Relaxed surfaces of Dy2Ga2CuO7 (Pnnm)

Miller indices refer to the conventional cell with roughly a = 6.1 Å, b = 27.6 Å, c = 3.5 Å. A slab's termination, or an adsorbate's site, needn't be the most stable one. Unless it was free, the lattice is the bulk crystal's, which may come from another functional.

A (010) slab (8 Cu, 16 Dy, 16 Ga and 56 O atoms), relaxed in r2SCAN:
96
Lattice="3.5333 6.0786 0 -3.5333 6.0786 0 0 0 40.9709" pbc="T T F"
O -0.006 2.045 7.526
O -0.006 8.125 7.523
O -1.769 4.575 7.598
O 1.764 4.576 7.614
Ga -0.005 3.922 7.837
Ga 0 10.001 7.837
Cu -1.773 7.715 7.922
Cu 1.759 7.714 7.918
O -0.004 4.019 9.705
O 0.003 10.096 9.706
O -1.767 7.259 9.766
O 1.765 7.261 9.764
Dy -1.766 5.128 10.497
Dy 1.767 5.125 10.483
Dy 0 2.094 10.975
Dy 0.001 8.172 10.977
O 0.006 6.006 11.732
O 0 12.086 11.73
O -1.764 3.239 11.77
O 1.768 3.242 11.768
O 0.007 2.055 13.416
O 0.005 8.133 13.416
Ga 0.003 0.028 13.606
Ga -1.763 3.093 13.632
Ga 1.77 3.091 13.631
Ga 0.005 6.111 13.607
O -1.761 5.098 13.833
O 1.773 5.098 13.838
O 0.003 0.181 15.474
O 0.002 6.264 15.477
O -1.763 9.057 15.496
O 1.767 9.058 15.496
Dy -1.765 5.134 16.319
Dy 1.766 5.134 16.318
Dy 0 2.097 16.673
Dy 0 8.18 16.688
O -0.003 4.195 17.468
O -0.003 10.281 17.465
O -1.77 7.102 17.552
O 1.77 7.101 17.551
Cu -0.006 4.28 19.377
Ga -1.762 7.054 19.411
Ga 1.763 7.054 19.411
Cu -0.006 10.394 19.37
O -0.001 1.801 19.596
O -1.766 5.119 19.583
O 1.756 5.119 19.584
O 0 7.893 19.579
O -0.004 4.266 21.39
O -1.756 7.036 21.386
O 1.76 7.035 21.387
O -0.003 10.344 21.372
Cu 0.002 1.756 21.596
Ga -1.767 5.101 21.559
Ga 1.764 5.1 21.56
Cu 0.002 7.89 21.595
O -1.779 5.055 23.418
O 1.772 5.053 23.419
O 0.001 1.875 23.498
O -0.003 7.966 23.504
Dy -0.005 3.976 24.273
Dy -0.003 10.058 24.312
Dy -1.769 7.022 24.648
Dy 1.762 7.023 24.644
O -1.764 3.097 25.472
O 1.752 3.097 25.477
O -0.005 5.891 25.49
O -0.007 11.98 25.498
O -1.773 7.057 27.143
O 1.754 7.062 27.127
Ga -1.777 9.062 27.338
Ga 1.761 9.064 27.338
Ga -0.005 6.047 27.36
Ga -0.014 12.129 27.364
O -0.013 4.024 27.56
O -0.005 10.1 27.55
O -0.016 0.07 29.236
O 0.003 6.15 29.238
O -1.772 8.921 29.199
O 1.761 8.915 29.204
Dy -0.003 3.986 29.994
Dy -0.005 10.062 29.994
Dy -1.77 7.026 30.457
Dy 1.762 7.037 30.489
O -1.768 4.903 31.203
O 1.767 4.901 31.207
O 0.008 2.059 31.266
O -0.014 8.137 31.267
Cu -1.772 4.432 33.045
Ga 0.004 2.156 33.136
Cu 1.76 4.451 33.054
Ga -0.017 8.236 33.136
O -0.005 4.035 33.443
O -1.773 7.581 33.392
O 1.759 7.598 33.369
O -0.007 10.114 33.44

A (010) slab (8 Cu, 16 Dy, 16 Ga and 56 O atoms), relaxed in r2SCAN:
96
Lattice="3.5333 6.0786 0 -3.5333 6.0786 0 0 0 40.9709" pbc="T T F"
O -0.002 2.043 6.279
O -0.003 8.121 6.278
O -1.769 4.574 6.419
O 1.765 4.575 6.437
Ga -0.004 3.906 6.614
Ga 0 9.985 6.614
Cu -1.769 7.664 6.686
Cu 1.763 7.666 6.684
O -0.006 3.992 8.478
O -1.768 7.253 8.534
O 1.765 7.255 8.532
O 0.003 10.071 8.478
Dy 1.765 5.117 9.236
Dy -1.768 5.119 9.251
Dy -0.002 2.085 9.749
Dy -0.002 8.163 9.749
O -1.768 3.244 10.535
O 1.765 3.247 10.532
O 0.001 6.004 10.493
O -0.004 12.082 10.493
O -0.001 2.069 12.184
O -0.002 8.148 12.185
Ga -0.003 0.038 12.37
Ga -1.768 3.104 12.396
Ga 1.764 3.105 12.395
Ga -0.001 6.117 12.369
O -1.768 5.114 12.596
O 1.765 5.113 12.599
O -0.002 0.183 14.24
O -0.002 6.261 14.239
O -1.769 9.058 14.26
O 1.766 9.059 14.26
Dy -1.769 5.124 15.083
Dy 1.765 5.124 15.083
Dy -0.002 2.092 15.443
Dy -0.002 8.17 15.439
O -0.002 4.183 16.23
O -0.002 10.26 16.228
O -1.767 7.082 16.312
O 1.764 7.082 16.312
Cu -0.003 4.238 18.136
Cu -0.003 10.311 18.135
Ga -1.768 7.048 18.169
Ga 1.764 7.048 18.168
O -0.002 1.83 18.326
O -1.771 5.117 18.347
O 1.765 5.117 18.347
O -0.002 7.91 18.328
O -0.003 4.25 20.148
O -1.769 7.04 20.128
O 1.765 7.04 20.128
O -0.003 10.325 20.148
Cu -0.002 1.841 20.34
Ga -1.77 5.109 20.307
Ga 1.765 5.109 20.307
Cu -0.002 7.922 20.341
O -0.002 1.896 22.246
O -1.771 5.076 22.163
O 1.764 5.075 22.163
O -0.003 7.975 22.246
Dy -0.003 3.987 23.032
Dy -0.003 10.065 23.035
Dy -1.769 7.033 23.392
Dy 1.764 7.034 23.392
O -1.769 3.099 24.215
O 1.763 3.098 24.215
O -0.003 5.895 24.235
O -0.002 11.975 24.236
O -1.769 7.043 25.882
O 1.763 7.045 25.874
Ga -0.001 6.04 26.106
Ga -1.77 9.053 26.078
Ga 1.764 9.052 26.082
Ga -0.005 12.119 26.106
O -0.005 4.009 26.292
O -0.002 10.087 26.29
O -1.769 8.915 27.938
O 1.764 8.909 27.945
O -0.009 0.075 27.982
O 0.003 6.153 27.982
Dy -0.002 3.994 28.727
Dy -0.004 10.072 28.726
Dy -1.769 7.037 29.215
Dy 1.764 7.041 29.247
O -1.77 4.905 29.939
O 1.764 4.901 29.944
O 0.006 2.086 29.997
O -0.012 8.165 29.997
Cu -1.769 4.494 31.788
Cu 1.765 4.49 31.792
Ga 0.001 2.172 31.861
Ga -0.007 8.251 31.862
O 1.764 7.581 32.029
O -1.769 7.585 32.067
O -0.003 4.036 32.196
O 0 10.115 32.197

A (010) slab with H2O added as an adsorbate (8 Cu, 16 Dy, 16 Ga, 2 H and 57 O atoms), relaxed in r2SCAN with the first 28 atoms held:
99
Lattice="3.5333 6.0786 0 -3.5333 6.0786 0 0 0 40.9709" pbc="T T F"
O -0.002 2.043 6.279
O -0.003 8.121 6.278
O -1.769 4.574 6.419
O 1.765 4.575 6.437
Ga -0.004 3.906 6.614
Ga 0 9.985 6.614
Cu -1.769 7.664 6.686
Cu 1.763 7.666 6.684
O -0.006 3.992 8.478
O -1.768 7.253 8.534
O 1.765 7.255 8.532
O 0.003 10.071 8.478
Dy 1.765 5.117 9.236
Dy -1.768 5.119 9.251
Dy -0.002 2.085 9.749
Dy -0.002 8.163 9.749
O -1.768 3.244 10.535
O 1.765 3.247 10.532
O 0.001 6.004 10.493
O -0.004 12.082 10.493
O -0.001 2.069 12.184
O -0.002 8.148 12.185
Ga -0.003 0.038 12.37
Ga -1.768 3.104 12.396
Ga 1.764 3.105 12.395
Ga -0.001 6.117 12.369
O -1.768 5.114 12.596
O 1.765 5.113 12.599
O -0.004 0.195 14.239
O -0.004 6.271 14.238
O -1.773 9.073 14.259
O 1.764 9.073 14.259
Dy -1.773 5.148 15.085
Dy 1.761 5.147 15.086
Dy -0.006 2.113 15.444
Dy -0.006 8.19 15.434
O -0.01 4.212 16.231
O -0.009 10.285 16.23
O -1.771 7.115 16.314
O 1.758 7.116 16.314
Cu -0.013 4.311 18.134
Cu -0.012 10.37 18.136
Ga -1.776 7.071 18.174
Ga 1.76 7.072 18.173
O -0.006 1.838 18.348
O -1.783 5.139 18.346
O 1.758 5.139 18.343
O -0.007 7.915 18.354
O -0.01 4.276 20.134
O -1.774 7.049 20.149
O 1.764 7.049 20.146
O -0.011 10.349 20.149
Ga -1.775 5.116 20.321
Ga 1.757 5.117 20.315
Cu -0.005 1.814 20.356
Cu -0.004 7.884 20.355
O -1.772 5.071 22.181
O 1.751 5.075 22.175
O -0.011 1.906 22.261
O -0.005 7.976 22.258
Dy -0.016 10.075 23.041
Dy -0.006 3.998 23.066
Dy -1.777 7.048 23.403
Dy 1.756 7.038 23.404
O -1.785 3.106 24.228
O 1.759 3.12 24.23
O -0.018 11.995 24.25
O -0.007 5.923 24.256
O -1.783 7.087 25.859
O 1.752 7.068 25.965
Ga -3.522 6.063 26.117
Ga -0.04 6.058 26.125
Ga -1.786 9.078 26.112
Ga 1.757 9.098 26.079
O 0.001 4.036 26.296
O -0.035 10.117 26.306
O 1.763 8.992 27.925
O -0.09 6.145 27.995
O -3.466 6.167 27.987
O -1.792 8.916 27.993
Dy -0.006 10.086 28.745
Dy -0.02 3.999 28.788
Dy 1.761 7.034 29.012
Dy -1.784 7.073 29.386
O 1.762 4.953 29.924
O -1.786 4.901 29.98
O 0.093 8.16 29.978
O -0.122 2.044 30.069
Cu -1.776 4.411 31.805
Cu 1.75 4.469 31.753
Ga 0.014 8.244 31.839
O -1.734 7.548 31.878
Ga -0.026 2.14 31.965
O 0.001 4.039 32.172
O -0.029 10.133 32.189
O 1.685 7.639 32.329
H 2.613 7.33 33.891
O 0.014 1.535 34.025
H -2.984 6.812 34.054

A (010) slab with H2O added as an adsorbate (8 Cu, 16 Dy, 16 Ga, 2 H and 57 O atoms), relaxed in r2SCAN with the first 28 atoms held:
99
Lattice="3.5333 6.0786 0 -3.5333 6.0786 0 0 0 40.9709" pbc="T T F"
O -0.002 2.043 6.279
O -0.003 8.121 6.278
O -1.769 4.574 6.419
O 1.765 4.575 6.437
Ga -0.004 3.906 6.614
Ga 0 9.985 6.614
Cu -1.769 7.664 6.686
Cu 1.763 7.666 6.684
O -0.006 3.992 8.478
O -1.768 7.253 8.534
O 1.765 7.255 8.532
O 0.003 10.071 8.478
Dy 1.765 5.117 9.236
Dy -1.768 5.119 9.251
Dy -0.002 2.085 9.749
Dy -0.002 8.163 9.749
O -1.768 3.244 10.535
O 1.765 3.247 10.532
O 0.001 6.004 10.493
O -0.004 12.082 10.493
O -0.001 2.069 12.184
O -0.002 8.148 12.185
Ga -0.003 0.038 12.37
Ga -1.768 3.104 12.396
Ga 1.764 3.105 12.395
Ga -0.001 6.117 12.369
O -1.768 5.114 12.596
O 1.765 5.113 12.599
O -0.002 0.183 14.24
O -0.002 6.262 14.239
O -1.769 9.058 14.26
O 1.766 9.058 14.26
Dy -1.769 5.124 15.082
Dy 1.765 5.124 15.083
Dy -0.001 2.092 15.443
Dy -0.002 8.17 15.44
O -0.003 4.183 16.228
O -0.001 10.261 16.228
O -1.768 7.081 16.313
O 1.764 7.082 16.313
Cu -0.005 4.229 18.133
Cu -0.002 10.317 18.133
Ga -1.769 7.046 18.171
Ga 1.765 7.047 18.169
O -0.002 1.837 18.325
O 1.762 5.115 18.345
O -0.002 7.907 18.331
O -1.769 5.115 18.35
O -0.003 4.236 20.147
O -1.771 7.035 20.131
O 1.767 7.035 20.129
O -0.003 10.322 20.144
Cu -0.002 1.865 20.337
Ga -1.77 5.105 20.313
Ga 1.764 5.104 20.303
Cu -0.002 7.924 20.338
O -0.005 1.903 22.242
O -1.77 5.069 22.171
O 1.764 5.072 22.161
O -0.001 7.982 22.242
Dy 0.003 3.987 23.046
Dy -0.01 10.065 23.048
Dy -1.769 7.043 23.387
Dy 1.764 7.032 23.374
O -1.769 3.079 24.219
O 1.762 3.1 24.213
O 0.01 5.909 24.232
O -0.016 11.989 24.232
O -1.769 7.054 25.836
O 1.762 7.029 26.001
Ga -0.034 6.025 26.101
Ga -1.772 9.052 26.102
Ga 1.766 9.079 26.07
Ga 0.028 12.105 26.099
O 0.018 4.006 26.276
O -0.024 10.082 26.273
O 1.767 9 27.912
O -3.435 6.133 27.963
O -0.105 6.131 27.969
O -1.773 8.899 27.983
Dy -0.007 4.003 28.792
Dy 0.001 10.082 28.771
Dy 1.764 7.009 28.902
Dy -1.768 7.066 29.364
O -1.781 4.918 29.941
O 1.772 4.959 29.908
O -0.135 2.024 29.999
O 0.132 8.114 30.008
Ga -0.02 2.263 31.839
Cu -1.767 4.53 31.78
Cu 1.766 4.763 31.834
O -1.768 7.655 31.912
Ga 0.023 8.339 31.851
O -0.007 4.106 32.076
O 0.01 10.18 32.154
O 1.771 7.797 32.418
H 1.81 6.563 33.316
O 1.794 5.595 33.66
H 2.676 5.397 33.996

A (010) slab with NH3 added as an adsorbate (8 Cu, 16 Dy, 16 Ga, 3 H, 1 N and 56 O atoms), relaxed in r2SCAN with the first 28 atoms held:
100
Lattice="3.5333 6.0786 0 -3.5333 6.0786 0 0 0 40.9709" pbc="T T F"
O -0.002 2.043 6.279
O -0.003 8.121 6.278
O -1.769 4.574 6.419
O 1.765 4.575 6.437
Ga -0.004 3.906 6.614
Ga 0 9.985 6.614
Cu -1.769 7.664 6.686
Cu 1.763 7.666 6.684
O -0.006 3.992 8.478
O -1.768 7.253 8.534
O 1.765 7.255 8.532
O 0.003 10.071 8.478
Dy 1.765 5.117 9.236
Dy -1.768 5.119 9.251
Dy -0.002 2.085 9.749
Dy -0.002 8.163 9.749
O -1.768 3.244 10.535
O 1.765 3.247 10.532
O 0.001 6.004 10.493
O -0.004 12.082 10.493
O -0.001 2.069 12.184
O -0.002 8.148 12.185
Ga -0.003 0.038 12.37
Ga -1.768 3.104 12.396
Ga 1.764 3.105 12.395
Ga -0.001 6.117 12.369
O -1.768 5.114 12.596
O 1.765 5.113 12.599
O -0.004 0.194 14.239
O -0.005 6.272 14.239
O -1.771 9.073 14.26
O 1.763 9.074 14.26
Dy -1.773 5.148 15.086
Dy 1.76 5.148 15.086
Dy -0.006 2.113 15.44
Dy -0.006 8.191 15.439
O -0.009 4.209 16.232
O -0.009 10.288 16.231
O -1.773 7.116 16.315
O 1.76 7.116 16.315
Cu -0.013 4.299 18.137
Cu -0.012 10.379 18.136
Ga -1.774 7.073 18.175
Ga 1.758 7.073 18.175
O -1.779 5.14 18.345
O 1.754 5.141 18.345
O -0.007 1.839 18.351
O -0.007 7.918 18.351
O -0.01 4.273 20.143
O -1.771 7.05 20.148
O 1.762 7.05 20.148
O -0.01 10.351 20.142
Ga -1.776 5.117 20.319
Ga 1.758 5.117 20.319
Cu -0.005 1.811 20.358
Cu -0.004 7.89 20.358
O -1.778 5.074 22.178
O 1.757 5.075 22.178
O -0.008 1.901 22.263
O -0.008 7.981 22.263
Dy -0.011 3.999 23.052
Dy -0.011 10.078 23.056
Dy -1.776 7.041 23.408
Dy 1.755 7.041 23.408
O -1.778 3.117 24.232
O 1.753 3.117 24.232
O -0.013 5.915 24.258
O -0.013 11.996 24.256
O -1.782 7.079 25.891
O 1.75 7.079 25.891
Ga 1.744 3.002 26.095
Ga -0.014 6.07 26.132
Ga 3.518 6.08 26.126
Ga 1.761 9.08 26.095
O -0.015 4.042 26.309
O -0.016 10.124 26.307
O -0.014 0.109 28.003
O -0.013 6.159 28.011
O -1.79 8.929 27.956
O 1.767 8.929 27.956
Dy -0.01 10.087 28.704
Dy -0.011 3.996 28.752
Dy -1.783 7.056 29.274
Dy 1.762 7.057 29.278
O -0.011 8.211 29.95
O -1.782 4.896 29.971
O 1.766 4.896 29.97
O -0.01 2.089 30.068
Cu -1.763 4.403 31.789
Cu 1.752 4.402 31.788
Ga -0.008 8.203 31.801
Ga -0.008 2.067 31.965
O -1.709 7.468 31.962
O 1.691 7.466 31.962
O -0.005 3.971 32.252
O -0.006 10.076 32.257
H 0.006 0.358 33.857
N -0.008 1.367 33.978
H -0.848 1.617 34.484
H 0.824 1.638 34.486

A (010) slab with NH3 added as an adsorbate (8 Cu, 16 Dy, 16 Ga, 3 H, 1 N and 56 O atoms), relaxed in r2SCAN with the first 28 atoms held:
100
Lattice="3.5333 6.0786 0 -3.5333 6.0786 0 0 0 40.9709" pbc="T T F"
O -0.002 2.043 6.279
O -0.003 8.121 6.278
O -1.769 4.574 6.419
O 1.765 4.575 6.437
Ga -0.004 3.906 6.614
Ga 0 9.985 6.614
Cu -1.769 7.664 6.686
Cu 1.763 7.666 6.684
O -0.006 3.992 8.478
O -1.768 7.253 8.534
O 1.765 7.255 8.532
O 0.003 10.071 8.478
Dy 1.765 5.117 9.236
Dy -1.768 5.119 9.251
Dy -0.002 2.085 9.749
Dy -0.002 8.163 9.749
O -1.768 3.244 10.535
O 1.765 3.247 10.532
O 0.001 6.004 10.493
O -0.004 12.082 10.493
O -0.001 2.069 12.184
O -0.002 8.148 12.185
Ga -0.003 0.038 12.37
Ga -1.768 3.104 12.396
Ga 1.764 3.105 12.395
Ga -0.001 6.117 12.369
O -1.768 5.114 12.596
O 1.765 5.113 12.599
O -0.004 0.194 14.239
O -0.004 6.272 14.239
O -1.771 9.073 14.259
O 1.763 9.074 14.26
Dy -1.773 5.148 15.086
Dy 1.76 5.148 15.086
Dy -0.006 2.113 15.439
Dy -0.006 8.191 15.437
O -0.009 4.21 16.23
O -0.009 10.288 16.23
O -1.773 7.117 16.314
O 1.76 7.117 16.313
Cu -0.013 4.301 18.135
Cu -0.012 10.379 18.135
Ga -1.774 7.075 18.173
Ga 1.759 7.075 18.172
O -0.006 1.84 18.35
O -1.779 5.142 18.345
O 1.755 5.142 18.343
O -0.007 7.919 18.35
O -0.01 4.275 20.141
O -1.771 7.053 20.147
O 1.762 7.053 20.146
O -0.01 10.353 20.142
Ga -1.775 5.12 20.318
Ga 1.758 5.12 20.317
Cu -0.005 1.812 20.356
Cu -0.004 7.89 20.356
O -1.776 5.077 22.177
O 1.756 5.079 22.176
O -0.01 1.905 22.261
O -0.005 7.983 22.261
Dy -0.01 4.001 23.05
Dy -0.011 10.08 23.049
Dy -1.777 7.05 23.405
Dy 1.756 7.046 23.409
O -1.779 3.12 24.236
O 1.755 3.124 24.23
O -0.012 5.92 24.248
O -0.012 11.998 24.248
O -1.782 7.087 25.883
O 1.752 7.079 25.912
Ga 1.753 3.016 26.102
Ga -0.021 6.064 26.113
Ga 1.753 9.097 26.1
Ga -0.007 12.142 26.113
O -0.008 4.046 26.314
O -0.023 10.124 26.314
O 0.01 0.093 27.983
O -0.033 6.172 27.983
O -1.778 8.942 27.97
O 1.755 8.96 27.958
Dy -0.005 4.014 28.792
Dy -0.013 10.093 28.793
Dy 1.757 7.034 29.133
Dy -1.776 7.066 29.227
O -1.774 4.949 29.909
O 1.759 4.936 29.951
O -0.041 2.042 30.063
O 0.024 8.12 30.063
Cu -1.771 4.536 31.75
Ga 0.01 2.293 31.919
Cu 1.761 4.766 31.9
Ga -0.026 8.373 31.918
O -0.03 4.152 32.119
O 0.02 10.232 32.117
O -1.775 7.732 32.269
O 1.757 7.831 32.391
H 1.755 6.462 33.58
N 1.759 5.446 33.769
H 0.927 5.164 34.272
H 2.591 5.171 34.275

A (010) slab with NH3 added as an adsorbate (8 Cu, 16 Dy, 16 Ga, 3 H, 1 N and 56 O atoms), relaxed in r2SCAN with the first 28 atoms held:
100
Lattice="3.5333 6.0786 0 -3.5333 6.0786 0 0 0 40.9709" pbc="T T F"
O -0.002 2.043 6.279
O -0.003 8.121 6.278
O -1.769 4.574 6.419
O 1.765 4.575 6.437
Ga -0.004 3.906 6.614
Ga 0 9.985 6.614
Cu -1.769 7.664 6.686
Cu 1.763 7.666 6.684
O -0.006 3.992 8.478
O -1.768 7.253 8.534
O 1.765 7.255 8.532
O 0.003 10.071 8.478
Dy 1.765 5.117 9.236
Dy -1.768 5.119 9.251
Dy -0.002 2.085 9.749
Dy -0.002 8.163 9.749
O -1.768 3.244 10.535
O 1.765 3.247 10.532
O 0.001 6.004 10.493
O -0.004 12.082 10.493
O -0.001 2.069 12.184
O -0.002 8.148 12.185
Ga -0.003 0.038 12.37
Ga -1.768 3.104 12.396
Ga 1.764 3.105 12.395
Ga -0.001 6.117 12.369
O -1.768 5.114 12.596
O 1.765 5.113 12.599
O -0.002 0.183 14.24
O -0.002 6.261 14.239
O -1.769 9.058 14.26
O 1.766 9.058 14.26
Dy -1.769 5.124 15.082
Dy 1.765 5.124 15.083
Dy -0.001 2.091 15.443
Dy -0.002 8.17 15.441
O -0.003 4.183 16.229
O -0.001 10.26 16.228
O -1.768 7.081 16.314
O 1.764 7.082 16.313
Cu -0.004 4.238 18.134
Cu -0.002 10.311 18.134
Ga -1.769 7.045 18.171
Ga 1.765 7.047 18.17
O -0.002 1.829 18.329
O 1.764 5.114 18.346
O -0.002 7.909 18.329
O -1.77 5.114 18.35
O -0.003 4.243 20.146
O -1.768 7.035 20.132
O 1.765 7.035 20.13
O -0.003 10.32 20.147
Cu -0.002 1.846 20.339
Ga -1.77 5.104 20.313
Ga 1.764 5.103 20.305
Cu -0.002 7.927 20.34
O -0.005 1.899 22.245
O -1.77 5.068 22.171
O 1.764 5.071 22.163
O 0 7.978 22.245
Dy 0.003 3.984 23.046
Dy -0.009 10.063 23.047
Dy -1.769 7.04 23.39
Dy 1.764 7.03 23.381
O -1.769 3.08 24.222
O 1.763 3.098 24.216
O 0.009 5.904 24.234
O -0.014 11.983 24.234
O -1.77 7.051 25.841
O 1.763 7.028 25.991
Ga -0.032 6.023 26.102
Ga -1.77 9.05 26.103
Ga 1.764 9.075 26.075
Ga 0.026 12.102 26.102
O 0.018 4.002 26.281
O -0.024 10.081 26.28
O 1.764 8.992 27.917
O -3.441 6.131 27.968
O -0.098 6.131 27.968
O -1.769 8.896 27.984
Dy -0.004 4.001 28.781
Dy -0.002 10.079 28.781
Dy 1.764 7.004 28.924
Dy -1.769 7.06 29.357
O -1.769 4.916 29.939
O 1.764 4.955 29.925
O -0.125 2.029 30.004
O 0.119 8.107 30.004
Ga -0.03 2.245 31.847
Cu -1.769 4.501 31.769
Ga 0.024 8.324 31.847
Cu 1.765 4.78 31.863
O -1.77 7.642 31.945
O -0.017 4.086 32.136
O 0.014 10.165 32.138
O 1.764 7.797 32.413
H 1.764 6.44 33.585
N 1.764 5.418 33.747
H 0.931 5.119 34.236
H 2.597 5.119 34.237

A (010) slab (8 Cu, 16 Dy, 16 Ga and 56 O atoms), relaxed in r2SCAN with the first 28 atoms held:
96
Lattice="3.5333 6.0786 0 -3.5333 6.0786 0 0 0 40.9709" pbc="T T F"
O -0.002 2.043 6.279
O -0.003 8.121 6.278
O -1.769 4.574 6.419
O 1.765 4.575 6.437
Ga -0.004 3.906 6.614
Ga 0 9.985 6.614
Cu -1.769 7.664 6.686
Cu 1.763 7.666 6.684
O -0.006 3.992 8.478
O -1.768 7.253 8.534
O 1.765 7.255 8.532
O 0.003 10.071 8.478
Dy 1.765 5.117 9.236
Dy -1.768 5.119 9.251
Dy -0.002 2.085 9.749
Dy -0.002 8.163 9.749
O -1.768 3.244 10.535
O 1.765 3.247 10.532
O 0.001 6.004 10.493
O -0.004 12.082 10.493
O -0.001 2.069 12.184
O -0.002 8.148 12.185
Ga -0.003 0.038 12.37
Ga -1.768 3.104 12.396
Ga 1.764 3.105 12.395
Ga -0.001 6.117 12.369
O -1.768 5.114 12.596
O 1.765 5.113 12.599
O -0.002 0.184 14.24
O -0.002 6.262 14.239
O -1.769 9.059 14.26
O 1.766 9.059 14.26
Dy -1.769 5.125 15.081
Dy 1.765 5.125 15.082
Dy -0.002 2.092 15.442
Dy -0.002 8.171 15.44
O -0.003 4.184 16.227
O -0.002 10.261 16.227
O -1.768 7.082 16.312
O 1.764 7.083 16.311
Cu -0.004 4.239 18.132
Cu -0.002 10.314 18.132
Ga -1.768 7.049 18.169
Ga 1.764 7.05 18.168
O -0.002 1.833 18.326
O -1.77 5.118 18.348
O 1.764 5.118 18.344
O -0.002 7.913 18.327
O -0.003 4.246 20.145
O -1.768 7.038 20.13
O 1.765 7.039 20.128
O -0.003 10.323 20.145
Cu -0.002 1.852 20.338
Ga -1.77 5.107 20.311
Ga 1.764 5.107 20.303
Cu -0.002 7.932 20.338
O -0.004 1.904 22.242
O -1.77 5.073 22.169
O 1.764 5.076 22.161
O -0.001 7.984 22.243
Dy 0.003 3.99 23.043
Dy -0.008 10.068 23.045
Dy -1.769 7.044 23.386
Dy 1.764 7.034 23.378
O -1.769 3.086 24.214
O 1.763 3.103 24.213
O 0.008 5.91 24.233
O -0.014 11.989 24.233
O -1.77 7.056 25.838
O 1.763 7.036 25.976
Ga -3.508 6.034 26.103
Ga -0.031 6.034 26.103
Ga -1.77 9.051 26.099
Ga 1.764 9.075 26.065
O 0.015 4.007 26.276
O -0.021 10.086 26.275
O 1.764 8.99 27.909
O -3.447 6.137 27.971
O -0.093 6.137 27.971
O -1.77 8.901 27.978
Dy -0.01 3.999 28.758
Dy 0.004 10.078 28.758
Dy 1.764 7.024 28.954
Dy -1.769 7.063 29.376
O 1.764 4.961 29.899
O -0.115 2.054 29.993
O -1.77 4.901 29.969
O 0.109 8.133 29.993
Cu 1.765 4.515 31.741
Cu -1.769 4.473 31.813
Ga -0.055 2.185 31.858
O -1.769 7.626 31.887
Ga 0.05 8.264 31.858
O 0.013 4.056 32.161
O -0.017 10.135 32.163
O 1.764 7.69 32.324
